Relaxed structures: In0.875Al0.125As/In0.25Al0.75As0.25Sb0.75 on In0.875Al0.125As(001)

Each layer is strained to the substrate's lattice, and an alloy is one quasirandom cell.

A superlattice of the two layers (Al20As32In28Sb16), relaxed in r2SCAN:
96
Lattice="8.5334 0 0 0 8.5334 0 0 0 36.7548" pbc="T T T"
Al 4.299 4.27 0.621
In 4.254 8.517 0.566
In 0.03 8.506 0.739
In 8.502 4.282 0.797
As 2.276 4.249 2.104
As 2.189 0.008 2.21
As 6.251 4.279 2.157
As 6.362 8.516 2.169
In 6.36 2.132 3.695
In 2.181 2.157 3.739
In 2.18 6.369 3.69
In 6.355 6.396 3.716
As 8.514 2.139 5.23
As 0.005 6.389 5.195
As 4.293 2.131 5.313
As 4.261 6.398 5.282
In 4.292 4.282 6.823
In 8.507 4.283 6.776
In 4.287 8.514 6.822
In 8.51 8.511 6.779
As 2.131 0.001 8.308
As 2.122 4.265 8.294
As 6.41 4.369 8.388
As 6.397 8.429 8.401
In 2.153 2.139 9.832
In 6.383 2.142 9.828
In 2.15 6.394 9.832
Al 6.385 6.389 9.831
As 8.43 6.418 11.227
As 0 2.115 11.32
As 4.37 6.317 11.315
As 4.268 2.219 11.406
Al 4.276 4.288 12.773
In 8.529 4.291 12.77
In 4.299 8.514 12.84
In 8.498 8.51 12.835
As 2.231 4.295 14.196
As 6.304 4.264 14.188
As 2.127 8.519 14.338
As 6.404 0.01 14.428
In 2.137 2.178 15.802
In 6.393 6.31 15.826
In 2.14 6.366 15.84
In 6.394 2.234 15.858
As 0.016 2.265 17.402
As 4.247 2.257 17.383
As 4.277 6.296 17.373
As 8.522 6.285 17.387
In 4.348 0.005 18.767
In 8.427 0.001 18.822
Al 0.086 4.289 18.849
Al 4.185 4.286 18.793
Sb 6.367 4.255 20.32
As 2.171 4.367 20.252
Sb 2.153 8.452 20.41
As 6.35 0.012 20.471
Al 6.288 6.466 21.822
Al 6.289 2.065 21.862
In 2.222 2.265 21.871
Al 2.248 6.269 21.86
As 4.291 6.38 23.313
Sb 8.516 6.383 23.292
As 4.365 2.136 23.42
Sb 8.437 2.136 23.413
Al 4.322 4.283 24.728
Al 4.294 8.503 24.73
Al 8.491 4.297 24.901
Al 8.519 8.491 24.899
Sb 2.177 4.34 26.316
Sb 2.18 8.446 26.34
Sb 6.361 4.278 26.425
Sb 6.365 8.526 26.455
In 2.139 2.126 28.009
Al 6.393 2.17 28.02
Al 2.147 6.392 27.992
Al 6.392 6.37 28.014
Sb -0.001 6.338 29.578
Sb 4.27 6.319 29.557
Sb 4.349 2.225 29.667
Sb 8.452 2.208 29.695
Al 0.079 4.314 31.301
Al 4.192 4.311 31.258
In 4.377 8.503 31.254
In 8.392 8.501 31.363
As 2.169 4.374 32.687
Sb 6.368 4.29 32.792
Sb 2.174 8.444 32.898
As 6.318 8.516 33.026
Al 6.262 2.093 34.34
In 2.247 2.285 34.328
Al 2.27 6.243 34.334
Al 6.267 6.438 34.38
Sb 0.017 6.364 35.743
Sb 8.441 2.153 35.816
As 4.258 6.263 35.844
As 4.359 2.255 35.909
